Relaxed structures: P63/mmc Nb4AlC3(0001) on P3121 GaAsO4(0001)

9 cells of Nb4AlC3(0001) on 4 of GaAsO4(0001), with [2-1-10] along [11-20]; the film is strained by +4.7% and +4.7% in the plane and −3.8% along its normal. The learned potential PET-MAD placed the film on the substrate, for up to three pairs of terminations. DFT then relaxed up to 6 Å on each side of the interface, with the rest of the substrate held and the rest of the film rigid, and the same atoms of each slab alone.

The interface (9 Al, 20 As, 27 C, 20 Ga, 36 Nb and 80 O atoms), relaxed in r2SCAN+rVV10:
192
Lattice="9.8516 0 0 -4.9258 8.5318 0 0 0 43.2" pbc="T T F"
O 6.333 0.177 6.943
O 3.401 0.291 7.044
O -1.092 4.409 6.965
O 5.836 4.569 7.036
Ga 4.884 1.26 7.409
Ga -2.512 5.527 7.453
O 3.991 2.813 7.618
O -3.387 7.112 7.592
As 4.757 4.163 8.294
As -2.621 8.44 8.278
O 7.693 2.402 8.471
As -1.06 3.64 8.522
O 0.313 6.691 8.474
As 1.415 7.931 8.511
O 1.198 1.102 8.681
O 3.653 5.365 8.673
O 5.53 0.827 9.201
O -1.85 5.084 9.228
O 0.428 3.595 9.326
O 2.881 7.892 9.34
O 5.507 3.79 9.741
O -1.879 8.075 9.737
Ga 1.314 2.188 10.189
Ga 6.362 2.224 10.197
Ga -1.047 6.506 10.198
Ga 3.776 6.475 10.171
O 3.01 2.49 10.826
O 5.469 6.768 10.835
O 7.967 2.643 10.954
O 0.563 6.896 10.952
O 0.49 1.626 11.733
O 2.954 5.91 11.716
O 5.454 1.761 11.801
O -1.933 6.029 11.799
As -1.092 1.891 12.216
As 3.834 1.891 12.216
As -3.555 6.157 12.216
As 1.371 6.157 12.216
O 3.218 0.372 12.63
O 8.143 0.372 12.63
O 0.755 4.638 12.63
O 5.681 4.638 12.63
O -1.329 2.879 13.573
O 3.597 2.879 13.573
O -3.792 7.145 13.573
O 1.134 7.145 13.573
Ga 2.199 0 14.12
Ga 7.125 0 14.12
Ga -0.264 4.266 14.12
Ga 4.662 4.266 14.12
O 1.134 1.387 14.667
O 6.06 1.387 14.667
O -1.329 5.652 14.667
O 3.597 5.652 14.667
O 0.755 3.894 15.61
O 5.681 3.894 15.61
O -1.708 8.16 15.61
O 3.218 8.16 15.61
As 1.371 2.375 16.024
As 6.297 2.375 16.024
As -1.092 6.641 16.024
As 3.834 6.641 16.024
O 2.995 2.601 16.437
O 7.921 2.601 16.437
O 0.532 6.867 16.437
O 5.458 6.867 16.437
O 0.634 1.676 17.381
O 5.559 1.676 17.381
O -1.829 5.941 17.381
O 3.097 5.941 17.381
Ga -1.099 1.904 17.928
Ga 3.826 1.904 17.928
Ga -3.562 6.17 17.928
Ga 1.363 6.17 17.928
O 3.158 0.289 18.474
O 8.084 0.289 18.474
O 0.695 4.555 18.474
O 5.621 4.555 18.474
O -1.287 2.972 19.418
O 3.639 2.972 19.418
O -3.75 7.238 19.418
O 1.176 7.238 19.418
As 2.184 0 19.831
As 7.11 0 19.831
As -0.279 4.266 19.831
As 4.647 4.266 19.831
O 6.04 1.243 20.217
O 3.664 5.58 20.183
O 1.234 1.309 20.29
O -1.258 5.546 20.329
O 0.748 3.95 21.12
O 5.64 4.016 21.16
O -1.825 8.201 21.225
O 3.139 8.194 21.182
Ga 6.2 2.354 21.671
Ga 3.798 6.577 21.707
Ga 1.463 2.401 21.773
Ga -1.106 6.622 21.804
O 8.002 2.292 22.053
O 5.453 6.843 22.424
O 0.517 7.11 22.54
O 3.047 2.754 22.566
O 2.889 5.68 23
O 0.404 1.514 23.129
O 5.53 2.073 23.3
O -2.073 5.912 23.283
As 8.506 1.514 23.457
O 0.433 4.62 23.611
As 1.357 6.034 23.558
As 3.891 1.85 23.859
As -3.601 6.498 23.859
O 8.06 0.064 24.111
O -1.495 2.717 24.672
O -3.389 7.936 24.748
Ga -0.998 4.606 24.824
Ga 1.244 1.491 24.872
O 5.71 5.378 25.012
O 1.57 6.503 25.179
O 4.1 3.019 25.34
O 5.521 0.521 25.599
Nb 2.229 8.173 26.593
Nb 4.142 5.169 26.722
Nb 5.613 2.297 26.761
Nb -0.844 2.43 26.818
Nb 2.484 2.503 26.836
Nb -2.544 5.301 26.867
Nb 0.79 5.339 26.891
Nb -4.105 8.154 26.863
Nb -0.825 8.191 26.866
C 8.961 0.518 27.836
C 7.309 3.374 27.832
C 2.505 6.246 27.824
C 2.415 0.566 27.922
C 0.749 3.392 27.923
C -0.892 6.237 27.921
C 5.622 6.234 27.883
C 4.119 3.43 27.981
C 5.717 0.528 28.057
Nb 4.006 7.187 29.116
Nb 0.803 1.503 29.188
Nb 4.026 1.49 29.193
Nb 7.375 1.503 29.18
Nb -0.868 4.313 29.177
Nb 2.386 4.321 29.172
Nb 5.716 4.345 29.191
Nb -2.517 7.161 29.207
Nb 0.768 7.155 29.175
C -0.879 2.437 30.491
C 2.414 2.449 30.491
C 5.708 2.446 30.488
C -2.515 5.293 30.498
C 0.778 5.282 30.495
C 4.058 5.292 30.475
C -4.158 8.133 30.494
C -0.873 8.126 30.491
C 2.419 8.127 30.474
Nb 2.412 0.551 31.775
Nb 5.696 0.551 31.775
Nb 8.98 0.551 31.775
Nb 0.77 3.395 31.775
Nb 4.054 3.395 31.775
Nb 7.338 3.395 31.775
Nb -0.872 6.239 31.775
Nb 2.412 6.239 31.775
Nb 5.696 6.239 31.775
C 0.77 1.498 33.047
C 4.054 1.498 33.047
C 7.338 1.498 33.047
C -0.872 4.342 33.047
C 2.412 4.342 33.047
C 5.696 4.342 33.047
C -2.514 7.186 33.047
C 0.77 7.186 33.047
C 4.054 7.186 33.047
Nb -0.871 2.447 34.162
Nb 2.413 2.447 34.162
Nb 5.697 2.447 34.162
Nb -2.513 5.291 34.162
Nb 0.771 5.291 34.162
Nb 4.055 5.291 34.162
Nb -4.155 8.135 34.162
Nb -0.871 8.135 34.162
Nb 2.413 8.135 34.162
Al 2.424 0.547 36.299
Al 5.707 0.547 36.299
Al 8.991 0.547 36.299
Al 0.782 3.391 36.299
Al 4.066 3.391 36.299
Al 7.349 3.391 36.299
Al -0.86 6.235 36.299
Al 2.424 6.235 36.299
Al 5.707 6.235 36.299

The strained slab of P63/mmc Nb4AlC3(0001) alone (9 Al, 27 C and 36 Nb atoms), relaxed in r2SCAN+rVV10:
72
Lattice="9.8516 0 0 -4.9258 8.5318 0 0 0 23.04" pbc="T T F"
Nb -0.889 2.452 6.788
Nb 2.394 2.452 6.788
Nb 5.678 2.452 6.788
Nb -2.531 5.296 6.788
Nb 0.753 5.296 6.789
Nb 4.036 5.296 6.789
Nb -4.173 8.14 6.788
Nb -0.889 8.14 6.789
Nb 2.394 8.14 6.788
C 2.396 0.555 7.832
C 5.681 0.555 7.832
C 8.964 0.555 7.832
C 0.755 3.399 7.832
C 4.039 3.399 7.832
C 7.322 3.399 7.832
C -0.887 6.243 7.832
C 2.397 6.243 7.832
C 5.681 6.243 7.832
Nb 0.766 1.496 9.135
Nb 4.05 1.496 9.135
Nb 7.334 1.496 9.135
Nb -0.876 4.34 9.135
Nb 2.408 4.34 9.135
Nb 5.692 4.34 9.135
Nb -2.518 7.184 9.135
Nb 0.766 7.184 9.135
Nb 4.05 7.184 9.135
C -0.888 2.451 10.438
C 2.396 2.451 10.438
C 5.68 2.451 10.438
C -2.53 5.295 10.438
C 0.754 5.295 10.438
C 4.038 5.295 10.438
C -4.172 8.139 10.438
C -0.888 8.139 10.438
C 2.396 8.139 10.438
Nb 2.389 0.559 11.707
Nb 5.673 0.559 11.707
Nb 8.957 0.559 11.707
Nb 0.747 3.403 11.707
Nb 4.031 3.403 11.707
Nb 7.315 3.403 11.707
Nb -0.895 6.247 11.707
Nb 2.389 6.247 11.707
Nb 5.673 6.247 11.707
C 0.748 1.506 12.979
C 4.032 1.506 12.979
C 7.315 1.506 12.979
C -0.894 4.35 12.979
C 2.39 4.35 12.979
C 5.673 4.35 12.979
C -2.536 7.194 12.979
C 0.748 7.194 12.979
C 4.032 7.194 12.979
Nb -0.894 2.455 14.094
Nb 2.39 2.455 14.094
Nb 5.674 2.455 14.094
Nb -2.536 5.299 14.094
Nb 0.748 5.299 14.094
Nb 4.032 5.299 14.094
Nb -4.178 8.143 14.094
Nb -0.894 8.143 14.094
Nb 2.39 8.143 14.094
Al 2.401 0.555 16.232
Al 5.685 0.555 16.232
Al 8.969 0.555 16.232
Al 0.759 3.399 16.232
Al 4.043 3.399 16.232
Al 7.327 3.399 16.232
Al -0.883 6.243 16.232
Al 2.401 6.243 16.232
Al 5.685 6.243 16.232

The interface (9 Al, 20 As, 27 C, 20 Ga, 36 Nb and 80 O atoms), relaxed in r2SCAN+rVV10:
192
Lattice="9.8516 0 0 -4.9258 8.5318 0 0 0 43.2" pbc="T T F"
O 6.333 0.177 7.015
O -1.092 4.409 7.037
O 3.401 0.291 7.116
O 5.836 4.569 7.107
Ga 4.884 1.26 7.481
Ga -2.512 5.527 7.525
O 3.991 2.813 7.689
O -3.387 7.112 7.663
As -2.621 8.44 8.35
As 4.757 4.163 8.365
O 7.693 2.402 8.542
O 0.313 6.691 8.545
As -1.06 3.64 8.594
As 1.415 7.931 8.582
O 3.653 5.365 8.744
O 1.198 1.102 8.753
O 5.53 0.827 9.273
O -1.85 5.084 9.3
O 0.428 3.595 9.397
O 2.881 7.892 9.411
O 5.507 3.79 9.813
O -1.879 8.075 9.809
Ga 3.776 6.475 10.242
Ga 1.314 2.188 10.261
Ga 6.362 2.224 10.269
Ga -1.047 6.506 10.269
O 3.01 2.49 10.898
O 5.469 6.768 10.906
O 7.967 2.643 11.025
O 0.563 6.896 11.024
O 0.49 1.626 11.804
O 2.954 5.91 11.787
O 5.454 1.761 11.873
O -1.933 6.029 11.87
As -1.092 1.891 12.288
As 3.834 1.891 12.288
As -3.555 6.157 12.288
As 1.371 6.157 12.288
O 3.218 0.372 12.701
O 8.143 0.372 12.701
O 0.755 4.638 12.701
O 5.681 4.638 12.701
O -1.329 2.879 13.645
O 3.597 2.879 13.645
O -3.792 7.145 13.645
O 1.134 7.145 13.645
Ga 2.199 0 14.192
Ga 7.125 0 14.192
Ga -0.264 4.266 14.192
Ga 4.662 4.266 14.192
O 1.134 1.387 14.739
O 6.06 1.387 14.739
O -1.329 5.652 14.739
O 3.597 5.652 14.739
O 0.755 3.894 15.682
O 5.681 3.894 15.682
O -1.708 8.16 15.682
O 3.218 8.16 15.682
As 1.371 2.375 16.095
As 6.297 2.375 16.095
As -1.092 6.641 16.095
As 3.834 6.641 16.095
O 2.995 2.601 16.509
O 7.921 2.601 16.509
O 0.532 6.867 16.509
O 5.458 6.867 16.509
O 0.634 1.676 17.452
O 5.559 1.676 17.452
O -1.829 5.941 17.452
O 3.097 5.941 17.452
Ga -1.099 1.904 17.999
Ga 3.826 1.904 17.999
Ga -3.562 6.17 17.999
Ga 1.363 6.17 17.999
O 3.158 0.289 18.546
O 8.084 0.289 18.546
O 0.695 4.555 18.546
O 5.621 4.555 18.546
O -1.287 2.972 19.49
O 3.639 2.972 19.49
O -3.75 7.238 19.49
O 1.176 7.238 19.49
As 2.184 0 19.903
As 7.11 0 19.903
As -0.279 4.266 19.903
As 4.647 4.266 19.903
O 3.65 5.57 20.228
O 1.155 1.263 20.308
O 6.179 1.329 20.376
O -1.224 5.579 20.374
O 0.682 3.885 21.225
O -1.78 8.246 21.245
O 5.64 3.952 21.253
O 3.144 8.265 21.26
Ga 3.839 6.659 21.677
Ga 1.22 2.254 21.855
Ga 6.442 2.378 21.879
Ga -1.121 6.667 21.866
O 2.94 2.704 22.355
O 5.479 6.886 22.388
O 0.526 7.236 22.52
O 8.128 2.555 22.644
O 2.874 5.784 22.989
O -2.172 5.857 23.201
O 0.373 1.317 23.252
O 5.428 1.87 23.327
As 5.882 5.637 23.522
As 3.778 1.986 23.625
As 1.355 6.18 23.565
O 0.318 4.865 23.682
O 3.187 0.425 23.879
As -1.04 2.188 24.193
Ga 1.398 0.291 24.587
Ga -1.212 5.24 24.745
O 8.285 0.794 25.026
O 3.58 3.008 24.965
O 7.664 3.489 25.004
O 5.773 6.752 24.957
O 1.607 6.846 25.102
O 0.243 2.863 25.16
Al 3.617 3.223 26.726
Al 5.42 6.373 26.725
Al 8.444 0.579 26.816
Al 7.137 3.404 26.765
Al 1.924 6.273 26.773
Al 5.294 0.483 26.933
Al 1.848 0.616 26.927
Al 0.375 3.272 26.874
Al -1.227 6.275 26.888
Nb 3.642 5.265 28.812
Nb -1.286 2.421 28.927
Nb 2.006 2.42 28.925
Nb 5.296 2.421 28.866
Nb -2.931 5.273 28.886
Nb 0.358 5.259 28.913
Nb -4.6 8.114 28.925
Nb -1.304 8.111 28.91
Nb 1.987 8.107 28.922
C 2.022 4.332 30.037
C 5.272 4.32 30.018
C 3.628 7.135 30.044
C 0.355 1.475 30.082
C 3.66 1.48 30.06
C 6.915 1.475 30.065
C -1.293 4.325 30.063
C -2.943 7.159 30.065
C 0.35 7.158 30.068
Nb 1.986 0.527 31.334
Nb 5.274 0.536 31.33
Nb 8.556 0.53 31.336
Nb 0.352 3.369 31.333
Nb 3.647 3.384 31.302
Nb 6.917 3.375 31.314
Nb -1.296 6.215 31.328
Nb 2.003 6.207 31.32
Nb 5.271 6.209 31.314
C -1.285 2.421 32.612
C 1.999 2.421 32.612
C 5.283 2.421 32.612
C -2.927 5.264 32.612
C 0.357 5.264 32.612
C 3.641 5.264 32.612
C -4.569 8.108 32.612
C -1.285 8.108 32.612
C 1.999 8.108 32.612
Nb 0.358 1.476 33.873
Nb 3.641 1.476 33.873
Nb 6.925 1.476 33.873
Nb -1.284 4.32 33.873
Nb 1.999 4.32 33.873
Nb 5.283 4.32 33.873
Nb -2.926 7.164 33.873
Nb 0.358 7.164 33.873
Nb 3.641 7.164 33.873
C 1.999 0.527 35.183
C 5.283 0.527 35.183
C 8.567 0.527 35.183
C 0.357 3.371 35.183
C 3.641 3.371 35.183
C 6.925 3.371 35.183
C -1.285 6.215 35.183
C 1.999 6.215 35.183
C 5.283 6.215 35.183
Nb -1.283 2.421 36.222
Nb 2.001 2.421 36.222
Nb 5.285 2.421 36.222
Nb -2.925 5.266 36.222
Nb 0.359 5.266 36.222
Nb 3.643 5.266 36.222
Nb -4.567 8.109 36.222
Nb -1.283 8.109 36.222
Nb 2.001 8.109 36.222

The strained slab of P63/mmc Nb4AlC3(0001) alone (9 Al, 27 C and 36 Nb atoms), relaxed in r2SCAN+rVV10:
72
Lattice="9.8516 0 0 -4.9258 8.5318 0 0 0 23.04" pbc="T T F"
Al 2.019 0.606 6.797
Al 5.303 0.606 6.797
Al 8.587 0.606 6.797
Al 0.377 3.45 6.797
Al 3.661 3.45 6.797
Al 6.945 3.45 6.797
Al -1.265 6.294 6.797
Al 2.019 6.294 6.797
Al 5.303 6.294 6.797
Nb -1.273 2.507 8.915
Nb 2.011 2.507 8.915
Nb 5.295 2.507 8.915
Nb -2.914 5.35 8.915
Nb 0.37 5.35 8.915
Nb 3.653 5.35 8.915
Nb -4.556 8.194 8.915
Nb -1.272 8.194 8.915
Nb 2.011 8.194 8.915
C 0.376 1.555 10.072
C 3.66 1.555 10.072
C 6.944 1.555 10.072
C -1.266 4.399 10.072
C 2.018 4.399 10.072
C 5.302 4.399 10.072
C -2.908 7.242 10.072
C 0.376 7.242 10.072
C 3.66 7.242 10.072
Nb 2.02 0.605 11.344
Nb 5.304 0.605 11.344
Nb 8.588 0.605 11.344
Nb 0.378 3.449 11.344
Nb 3.662 3.449 11.344
Nb 6.946 3.449 11.344
Nb -1.264 6.293 11.344
Nb 2.02 6.293 11.344
Nb 5.304 6.293 11.344
C -1.259 2.498 12.621
C 2.025 2.498 12.621
C 5.309 2.498 12.621
C -2.901 5.342 12.621
C 0.383 5.342 12.621
C 3.667 5.342 12.621
C -4.543 8.186 12.621
C -1.259 8.186 12.621
C 2.025 8.186 12.621
Nb 0.384 1.554 13.883
Nb 3.667 1.554 13.883
Nb 6.951 1.554 13.883
Nb -1.258 4.398 13.883
Nb 2.025 4.398 13.883
Nb 5.309 4.398 13.883
Nb -2.9 7.242 13.883
Nb 0.384 7.242 13.883
Nb 3.667 7.242 13.883
C 2.025 0.605 15.192
C 5.309 0.605 15.192
C 8.593 0.605 15.192
C 0.383 3.448 15.192
C 3.667 3.448 15.192
C 6.951 3.448 15.192
C -1.259 6.292 15.192
C 2.025 6.292 15.192
C 5.309 6.292 15.192
Nb -1.257 2.499 16.231
Nb 2.027 2.499 16.231
Nb 5.311 2.499 16.231
Nb -2.899 5.343 16.231
Nb 0.385 5.343 16.231
Nb 3.669 5.343 16.231
Nb -4.541 8.187 16.231
Nb -1.257 8.187 16.231
Nb 2.027 8.187 16.231
